Relaxed surfaces of NbZn11Al12Au7Pd17 (P3m1)

Miller indices refer to the conventional cell with roughly a = 8.7 Å, c = 10.7 Å. A slab's termination, or an adsorbate's site, needn't be the most stable one. Unless it was free, the lattice is the bulk crystal's, which may come from another functional.

A (0001) slab (24 Al, 14 Au, 2 Nb, 34 Pd and 22 Zn atoms, net moment 0.5 μB), relaxed in r2SCAN with the first 48 atoms held:
96
Lattice="8.7198 0 0 -4.3599 7.5516 0 0 0 36.1159" pbc="T T F"
Nb 0 0 6.166
Au 2.21 1.276 7.099
Au 6.51 1.276 7.099
Au 4.36 5 7.099
Pd 0 5.034 7.284
Al 0 2.534 7.808
Al -2.166 6.285 7.808
Al 2.166 6.285 7.808
Zn 4.36 2.517 7.909
Pd -2.16 3.787 8.776
Pd 2.16 3.787 8.776
Pd 0 7.529 8.776
Au 0 0 9.019
Zn 2.227 1.286 9.686
Zn 6.493 1.286 9.686
Al 0 5.034 9.699
Zn 4.36 4.98 9.686
Pd 0 2.561 10.53
Pd -2.142 6.271 10.53
Pd 2.142 6.271 10.53
Pd 4.36 2.517 10.628
Al -2.172 3.78 11.411
Al 2.172 3.78 11.411
Al 0 7.542 11.411
Al 0 0 11.538
Pd 2.197 1.268 12.294
Pd 6.523 1.268 12.294
Pd 0 5.034 12.263
Pd 4.36 5.015 12.294
Zn 0 2.505 13.128
Zn -2.19 6.299 13.128
Zn 2.19 6.299 13.128
Al 4.36 2.517 13.201
Pd 4.36 0.071 14.001
Pd 2.242 3.74 14.001
Pd 6.478 3.74 14.001
Pd 0 0 14.108
Al 2.204 1.273 14.945
Al 6.515 1.273 14.945
Zn 0 5.034 14.874
Al 4.36 5.006 14.945
Pd 4.36 2.517 15.763
Au 0 2.579 15.757
Au -2.127 6.262 15.757
Au 2.127 6.262 15.757
Zn -2.156 3.79 16.752
Zn 2.156 3.79 16.752
Zn 0 7.524 16.752
Nb 0 0 16.902
Au 2.33 1.345 17.712
Au 6.39 1.345 17.712
Au 4.36 4.861 17.712
Pd 0 5.034 17.761
Al 0 2.526 18.583
Al -2.172 6.289 18.583
Al 2.172 6.289 18.583
Zn 4.36 2.517 18.802
Pd -2.086 3.83 19.5
Pd 2.086 3.83 19.5
Pd 0 7.443 19.5
Au 0 0 19.746
Zn 2.245 1.296 20.408
Zn 6.475 1.296 20.408
Al 0 5.034 20.391
Zn 4.36 4.959 20.408
Pd 0 2.557 21.269
Pd -2.145 6.273 21.269
Pd 2.145 6.273 21.269
Pd 4.36 2.517 21.384
Al -2.167 3.783 22.07
Al 2.167 3.783 22.07
Al 0 7.536 22.07
Al 0 0 22.351
Pd 2.153 1.243 23.04
Pd 6.567 1.243 23.04
Pd 4.36 5.066 23.04
Pd 0 5.034 23.072
Zn 0 2.505 23.887
Al 4.36 2.517 23.885
Zn -2.191 6.299 23.887
Zn 2.191 6.299 23.887
Pd 4.36 0.07 24.569
Pd 2.241 3.741 24.569
Pd 6.479 3.741 24.569
Pd 0 0 24.942
Al 2.194 1.267 25.712
Al 6.525 1.267 25.712
Al 4.36 5.018 25.712
Zn 0 5.034 25.813
Pd 4.36 2.517 26.391
Au 0 2.491 26.547
Au -2.203 6.306 26.547
Au 2.203 6.306 26.547
Zn 4.36 0.038 27.173
Zn 2.213 3.757 27.173
Zn 6.507 3.757 27.173

A (0001) slab with H added as an adsorbate (24 Al, 14 Au, 1 H, 2 Nb, 34 Pd and 22 Zn atoms, net moment 0.2 μB), relaxed in r2SCAN with the first 48 atoms held:
97
Lattice="8.7198 0 0 -4.3599 7.5516 0 0 0 36.1159" pbc="T T F"
Zn 4.36 0.042 6.416
Zn 2.216 3.755 6.416
Zn 6.504 3.755 6.416
Au 0 2.5 7.104
Au -2.195 6.301 7.104
Au 2.195 6.301 7.104
Pd 4.36 2.517 7.187
Al 2.187 1.262 7.907
Al 6.533 1.262 7.907
Zn 0 5.034 7.855
Al 4.36 5.027 7.907
Pd 0 0 8.742
Pd 4.36 0.058 9.006
Pd 2.23 3.747 9.006
Pd 6.49 3.747 9.006
Al 4.36 2.517 9.691
Zn 0 2.505 9.763
Zn -2.19 6.299 9.763
Zn 2.19 6.299 9.763
Pd 2.197 1.268 10.597
Pd 6.523 1.268 10.597
Pd 0 5.034 10.629
Pd 4.36 5.015 10.597
Al 0 0 11.354
Al -2.172 3.78 11.48
Al 2.172 3.78 11.48
Al 0 7.542 11.48
Pd 4.36 2.517 12.264
Pd 0 2.561 12.361
Pd -2.142 6.271 12.361
Pd 2.142 6.271 12.361
Zn 2.227 1.286 13.206
Zn 6.493 1.286 13.206
Zn 4.36 4.98 13.206
Al 0 5.034 13.256
Au 0 0 13.939
Pd -2.105 3.819 14.083
Pd 2.105 3.819 14.083
Pd 0 7.465 14.083
Zn 4.36 2.517 14.852
Al 0 2.543 15.039
Al -2.157 6.28 15.039
Al 2.157 6.28 15.039
Pd 0 5.034 15.848
Au 2.314 1.336 15.885
Au 6.406 1.336 15.885
Au 4.36 4.879 15.885
Nb 0 0 16.752
Zn -2.157 3.789 16.866
Zn 2.158 3.788 16.865
Zn 0 7.526 16.866
Pd 4.361 2.516 17.854
Au 0.001 2.593 17.867
Au -2.115 6.255 17.868
Au 2.115 6.254 17.867
Al 2.206 1.272 18.679
Al 6.518 1.271 18.68
Al 4.361 5.005 18.679
Zn 0 5.034 18.776
Pd -4.355 7.549 19.443
Pd 4.361 0.07 19.616
Pd 2.242 3.74 19.615
Pd 6.48 3.739 19.616
Al 4.361 2.516 20.445
Zn 0.001 2.499 20.514
Zn -2.192 6.3 20.516
Zn 2.196 6.301 20.514
Pd 2.221 1.281 21.307
Pd 6.502 1.281 21.306
Pd 4.361 4.987 21.307
Pd 0.002 5.033 21.367
Al -4.358 7.551 21.978
Al -2.169 3.782 22.237
Al 2.17 3.782 22.237
Al 0 7.539 22.237
Pd 4.359 2.518 23.076
Pd 0 2.593 23.133
Pd -2.113 6.254 23.135
Pd 2.114 6.255 23.133
Zn 2.215 1.279 23.863
Zn 6.503 1.28 23.86
Zn 4.36 4.994 23.863
Al 0.001 5.034 23.952
Au 8.717 0.001 24.502
Pd 4.359 0.005 24.874
Pd 2.184 3.773 24.875
Pd 6.535 3.774 24.874
Al -0.001 2.545 25.817
Zn 4.357 2.519 25.805
Al -2.155 6.279 25.816
Al 2.156 6.28 25.817
Pd 0.001 5.034 26.359
Au 2.154 1.243 26.463
Au 6.561 1.247 26.457
Au 4.36 5.064 26.463
Nb 8.714 0.003 27.558
H 8.678 0.024 29.348

A (0001) slab with H added as an adsorbate (24 Al, 14 Au, 1 H, 2 Nb, 34 Pd and 22 Zn atoms, net moment 0.9 μB), relaxed in r2SCAN with the first 48 atoms held:
97
Lattice="8.7198 0 0 -4.3599 7.5516 0 0 0 36.1159" pbc="T T F"
Nb 0 0 6.166
Au 2.21 1.276 7.099
Au 6.51 1.276 7.099
Au 4.36 5 7.099
Pd 0 5.034 7.284
Al 0 2.534 7.808
Al -2.166 6.285 7.808
Al 2.166 6.285 7.808
Zn 4.36 2.517 7.909
Pd -2.16 3.787 8.776
Pd 2.16 3.787 8.776
Pd 0 7.529 8.776
Au 0 0 9.019
Zn 2.227 1.286 9.686
Zn 6.493 1.286 9.686
Al 0 5.034 9.699
Zn 4.36 4.98 9.686
Pd 0 2.561 10.53
Pd -2.142 6.271 10.53
Pd 2.142 6.271 10.53
Pd 4.36 2.517 10.628
Al -2.172 3.78 11.411
Al 2.172 3.78 11.411
Al 0 7.542 11.411
Al 0 0 11.538
Pd 2.197 1.268 12.294
Pd 6.523 1.268 12.294
Pd 0 5.034 12.263
Pd 4.36 5.015 12.294
Zn 0 2.505 13.128
Zn -2.19 6.299 13.128
Zn 2.19 6.299 13.128
Al 4.36 2.517 13.201
Pd 4.36 0.071 14.001
Pd 2.242 3.74 14.001
Pd 6.478 3.74 14.001
Pd 0 0 14.108
Al 2.204 1.273 14.945
Al 6.515 1.273 14.945
Zn 0 5.034 14.874
Al 4.36 5.006 14.945
Pd 4.36 2.517 15.763
Au 0 2.579 15.757
Au -2.127 6.262 15.757
Au 2.127 6.262 15.757
Zn -2.156 3.79 16.752
Zn 2.156 3.79 16.752
Zn 0 7.524 16.752
Nb 0.002 0.001 16.9
Au 2.333 1.347 17.714
Au 6.389 1.347 17.706
Au 4.361 4.86 17.706
Pd -0.003 5.033 17.772
Al -0.002 2.524 18.581
Al -2.175 6.287 18.581
Al 2.17 6.287 18.579
Zn 4.362 2.518 18.812
Pd -2.092 3.827 19.52
Pd 2.089 3.824 19.51
Pd -0.004 7.449 19.51
Au 4.354 7.548 19.736
Zn 2.241 1.294 20.405
Zn 6.471 1.294 20.391
Al -0.001 5.034 20.404
Zn 4.356 4.957 20.391
Pd -0.002 2.558 21.249
Pd -2.145 6.271 21.249
Pd 2.133 6.266 21.245
Pd 4.36 2.517 21.395
Al -2.161 3.787 22.095
Al 2.158 3.784 22.085
Al -0.004 7.528 22.085
Al 0 0 22.328
Pd 2.159 1.247 23.035
Pd 6.556 1.245 23.013
Pd 4.356 5.056 23.013
Pd 0.002 5.035 23.11
Zn -0.003 2.502 23.867
Al 4.367 2.522 23.92
Zn -2.195 6.298 23.867
Zn 2.185 6.296 23.859
Pd 4.352 0.093 24.596
Pd 2.257 3.722 24.596
Pd 6.478 3.74 24.605
Pd 4.346 7.544 24.897
Al 6.512 1.241 25.638
Al 4.331 5.019 25.638
Al 2.16 1.247 25.708
Zn -0.053 5.004 25.833
Au -0.059 2.457 26.527
Pd 4.316 2.492 26.527
Au -2.261 6.272 26.527
Au 2.16 6.282 26.512
Zn 2.123 3.744 27.165
Zn 6.466 3.733 27.227
Zn -0.056 7.518 27.165
H 5.049 2.915 28.023

A (0001) slab with N added as an adsorbate (24 Al, 14 Au, 1 N, 2 Nb, 34 Pd and 22 Zn atoms, net moment 1.1 μB), relaxed in r2SCAN with the first 48 atoms held:
97
Lattice="8.7198 0 0 -4.3599 7.5516 0 0 0 36.1159" pbc="T T F"
Zn 4.36 0.042 6.416
Zn 2.216 3.755 6.416
Zn 6.504 3.755 6.416
Au 0 2.5 7.104
Au -2.195 6.301 7.104
Au 2.195 6.301 7.104
Pd 4.36 2.517 7.187
Al 2.187 1.262 7.907
Al 6.533 1.262 7.907
Zn 0 5.034 7.855
Al 4.36 5.027 7.907
Pd 0 0 8.742
Pd 4.36 0.058 9.006
Pd 2.23 3.747 9.006
Pd 6.49 3.747 9.006
Al 4.36 2.517 9.691
Zn 0 2.505 9.763
Zn -2.19 6.299 9.763
Zn 2.19 6.299 9.763
Pd 2.197 1.268 10.597
Pd 6.523 1.268 10.597
Pd 0 5.034 10.629
Pd 4.36 5.015 10.597
Al 0 0 11.354
Al -2.172 3.78 11.48
Al 2.172 3.78 11.48
Al 0 7.542 11.48
Pd 4.36 2.517 12.264
Pd 0 2.561 12.361
Pd -2.142 6.271 12.361
Pd 2.142 6.271 12.361
Zn 2.227 1.286 13.206
Zn 6.493 1.286 13.206
Zn 4.36 4.98 13.206
Al 0 5.034 13.256
Au 0 0 13.939
Pd -2.105 3.819 14.083
Pd 2.105 3.819 14.083
Pd 0 7.465 14.083
Zn 4.36 2.517 14.852
Al 0 2.543 15.039
Al -2.157 6.28 15.039
Al 2.157 6.28 15.039
Pd 0 5.034 15.848
Au 2.314 1.336 15.885
Au 6.406 1.336 15.885
Au 4.36 4.879 15.885
Nb 0 0 16.752
Zn 2.164 3.785 16.846
Zn -2.164 3.787 16.861
Zn -0.001 7.532 16.861
Au 0.003 2.59 17.832
Au -2.115 6.255 17.835
Au 2.118 6.254 17.832
Pd 4.359 2.518 17.864
Al 6.522 1.269 18.649
Al 2.197 1.264 18.689
Al 4.364 5.017 18.689
Zn -0.004 5.037 18.761
Pd -4.353 7.548 19.494
Pd 4.351 0.086 19.6
Pd 2.248 3.737 19.571
Pd 6.461 3.741 19.6
Zn 0.009 2.514 20.468
Al 4.347 2.524 20.455
Zn -2.192 6.3 20.482
Zn 2.187 6.287 20.468
Pd 6.504 1.28 21.258
Pd 2.21 1.271 21.361
Pd -0.016 5.044 21.363
Pd 4.364 5.002 21.361
Al 8.717 0.001 22.056
Al 2.173 3.78 22.132
Al -2.173 3.771 22.188
Al 0.008 7.548 22.188
Pd 0.012 2.488 23.068
Pd 4.354 2.521 23.076
Pd -2.156 6.279 23.094
Pd 2.211 6.297 23.068
Zn 6.522 1.269 23.814
Al 0.009 5.029 23.89
Zn 2.234 1.27 24.051
Zn 4.377 4.982 24.051
Pd 2.146 3.795 24.615
Pd -2.148 3.794 24.745
Au -4.302 7.518 24.685
Pd 0 7.515 24.745
Al -0.168 2.507 25.699
Al -1.998 6.188 25.734
Al 2.105 6.444 25.699
Zn 4.196 2.612 25.788
Pd 0.13 4.959 26.307
Au 6.353 1.366 26.421
Au 1.821 2.312 27.099
Au 3.268 4.818 27.099
Nb -4.133 7.421 27.346
N -2.625 6.55 27.444

A (0001) slab with N added as an adsorbate (24 Al, 14 Au, 1 N, 2 Nb, 34 Pd and 22 Zn atoms, net moment 0.8 μB), relaxed in r2SCAN with the first 48 atoms held:
97
Lattice="8.7198 0 0 -4.3599 7.5516 0 0 0 36.1159" pbc="T T F"
Zn 4.36 0.042 6.416
Zn 2.216 3.755 6.416
Zn 6.504 3.755 6.416
Au 0 2.5 7.104
Au -2.195 6.301 7.104
Au 2.195 6.301 7.104
Pd 4.36 2.517 7.187
Al 2.187 1.262 7.907
Al 6.533 1.262 7.907
Zn 0 5.034 7.855
Al 4.36 5.027 7.907
Pd 0 0 8.742
Pd 4.36 0.058 9.006
Pd 2.23 3.747 9.006
Pd 6.49 3.747 9.006
Al 4.36 2.517 9.691
Zn 0 2.505 9.763
Zn -2.19 6.299 9.763
Zn 2.19 6.299 9.763
Pd 2.197 1.268 10.597
Pd 6.523 1.268 10.597
Pd 0 5.034 10.629
Pd 4.36 5.015 10.597
Al 0 0 11.354
Al -2.172 3.78 11.48
Al 2.172 3.78 11.48
Al 0 7.542 11.48
Pd 4.36 2.517 12.264
Pd 0 2.561 12.361
Pd -2.142 6.271 12.361
Pd 2.142 6.271 12.361
Zn 2.227 1.286 13.206
Zn 6.493 1.286 13.206
Zn 4.36 4.98 13.206
Al 0 5.034 13.256
Au 0 0 13.939
Pd -2.105 3.819 14.083
Pd 2.105 3.819 14.083
Pd 0 7.465 14.083
Zn 4.36 2.517 14.852
Al 0 2.543 15.039
Al -2.157 6.28 15.039
Al 2.157 6.28 15.039
Pd 0 5.034 15.848
Au 2.314 1.336 15.885
Au 6.406 1.336 15.885
Au 4.36 4.879 15.885
Nb 0 0 16.752
Zn -2.156 3.791 16.851
Zn 2.161 3.794 16.86
Zn 0 7.521 16.859
Pd 4.356 2.516 17.84
Au 0.01 2.59 17.852
Au -2.122 6.256 17.868
Au 2.12 6.258 17.875
Al 6.526 1.273 18.65
Al 2.204 1.269 18.664
Al 4.36 5.007 18.677
Zn 0 5.032 18.759
Pd -4.351 7.542 19.492
Pd 4.367 0.071 19.595
Pd 2.247 3.743 19.605
Pd 6.477 3.745 19.585
Al 4.361 2.518 20.415
Zn 0.005 2.509 20.492
Zn -2.18 6.29 20.509
Zn 2.205 6.297 20.522
Pd 2.214 1.269 21.286
Pd 6.513 1.279 21.256
Pd 4.364 4.994 21.327
Pd 0.032 5.038 21.356
Al 0.007 0.002 22.057
Al -2.154 3.782 22.176
Al 2.172 3.765 22.221
Al 0.021 7.535 22.214
Pd 4.358 2.51 23.005
Pd -0.01 2.534 23.115
Pd -2.102 6.28 23.118
Pd 2.16 6.239 23.155
Zn 6.489 1.259 23.82
Zn 2.221 1.268 23.862
Al 0.015 5.016 23.915
Zn 4.367 4.986 23.919
Au 4.323 7.526 24.63
Pd -2.145 3.781 24.75
Pd 2.187 3.785 24.832
Pd 0.048 7.508 24.862
Zn 4.351 2.435 25.66
Al 0.08 2.571 25.739
Al -2.123 6.358 25.793
Al 2.094 6.231 25.921
Pd -0.058 5.006 26.327
Au 6.607 1.435 26.416
Au 2.211 1.28 26.496
Au 4.759 4.765 26.537
Nb 4.244 7.451 27.447
N 3.173 6.004 27.494

A (0001) slab (24 Al, 14 Au, 2 Nb, 34 Pd and 22 Zn atoms, net moment 0.9 μB), relaxed in r2SCAN with the first 48 atoms held:
96
Lattice="8.7198 0 0 -4.3599 7.5516 0 0 0 36.1159" pbc="T T F"
Zn 4.36 0.042 6.416
Zn 2.216 3.755 6.416
Zn 6.504 3.755 6.416
Au 0 2.5 7.104
Au -2.195 6.301 7.104
Au 2.195 6.301 7.104
Pd 4.36 2.517 7.187
Al 2.187 1.262 7.907
Al 6.533 1.262 7.907
Zn 0 5.034 7.855
Al 4.36 5.027 7.907
Pd 0 0 8.742
Pd 4.36 0.058 9.006
Pd 2.23 3.747 9.006
Pd 6.49 3.747 9.006
Al 4.36 2.517 9.691
Zn 0 2.505 9.763
Zn -2.19 6.299 9.763
Zn 2.19 6.299 9.763
Pd 2.197 1.268 10.597
Pd 6.523 1.268 10.597
Pd 0 5.034 10.629
Pd 4.36 5.015 10.597
Al 0 0 11.354
Al -2.172 3.78 11.48
Al 2.172 3.78 11.48
Al 0 7.542 11.48
Pd 4.36 2.517 12.264
Pd 0 2.561 12.361
Pd -2.142 6.271 12.361
Pd 2.142 6.271 12.361
Zn 2.227 1.286 13.206
Zn 6.493 1.286 13.206
Zn 4.36 4.98 13.206
Al 0 5.034 13.256
Au 0 0 13.939
Pd -2.105 3.819 14.083
Pd 2.105 3.819 14.083
Pd 0 7.465 14.083
Zn 4.36 2.517 14.852
Al 0 2.543 15.039
Al -2.157 6.28 15.039
Al 2.157 6.28 15.039
Pd 0 5.034 15.848
Au 2.314 1.336 15.885
Au 6.406 1.336 15.885
Au 4.36 4.879 15.885
Nb 0 0 16.752
Zn -2.157 3.791 16.861
Zn 2.154 3.791 16.862
Zn -0.001 7.524 16.861
Pd 4.358 2.518 17.847
Au -0.003 2.588 17.87
Au -2.119 6.258 17.871
Au 2.117 6.26 17.87
Al 2.201 1.274 18.667
Al 6.512 1.275 18.668
Al 4.357 5.008 18.667
Zn -0.001 5.035 18.762
Pd 8.714 0.003 19.472
Pd 4.357 0.071 19.604
Pd 2.237 3.743 19.604
Pd 6.477 3.743 19.604
Al 4.356 2.519 20.433
Zn -0.004 2.507 20.515
Zn -2.197 6.303 20.514
Zn 2.187 6.301 20.515
Pd 2.214 1.282 21.288
Pd 6.497 1.283 21.289
Pd 4.357 4.993 21.288
Pd -0.007 5.038 21.357
Al 8.715 0.003 22.021
Al -2.175 3.785 22.226
Al 2.162 3.786 22.223
Al -0.006 7.542 22.226
Pd 4.354 2.521 23.052
Pd -0.006 2.592 23.134
Pd -2.126 6.262 23.133
Pd 2.113 6.261 23.134
Zn 2.208 1.283 23.849
Zn 6.498 1.283 23.849
Zn 4.353 4.998 23.849
Al -0.007 5.038 23.934
Au 8.713 0.004 24.557
Pd 4.351 0.001 24.86
Pd 2.169 3.782 24.858
Pd 6.534 3.783 24.86
Zn 4.349 2.524 25.748
Al -0.009 2.549 25.805
Al -2.165 6.285 25.805
Al 2.148 6.284 25.805
Pd -0.009 5.04 26.349
Au 2.185 1.272 26.459
Au 6.514 1.274 26.456
Au 4.351 5.023 26.459
Nb 8.707 0.008 27.44
